Relaxed crystal structures

EuBO3 (P-1), relaxed in r2SCAN:
{"group": "P-1", "cell": {"a": 6.257, "b": 6.47, "c": 6.483, "alpha": 92.95, "beta": 106.99, "gamma": 107.32}, "sites": [["Eu", "2i", 0.0464, 0.3365, 0.2665], ["Eu", "2i", 0.4427, 0.2223, 0.8142], ["B", "2i", 0.0197, 0.7797, 0.2405], ["B", "2i", 0.4884, 0.2661, 0.2769], ["O", "2i", 0.0364, 0.0336, 0.7751], ["O", "2i", 0.0892, 0.3689, 0.6441], ["O", "2i", 0.1492, 0.7125, 0.1286], ["O", "2i", 0.3774, 0.3829, 0.1311], ["O", "2i", 0.3784, 0.8377, 0.7975], ["O", "2i", 0.4468, 0.254, 0.4691]]}

YScO3 (R32), relaxed in r2SCAN:
{"group": "R32", "cell": {"a": 5.575, "c": 14.572}, "sites": [["Y", "6c", 0, 0, 0.1092], ["Sc", "6c", 0, 0, 0.3947], ["O", "9d", 0.3135, 0, 0], ["O", "9e", 0.7206, 0, 0.5]]}
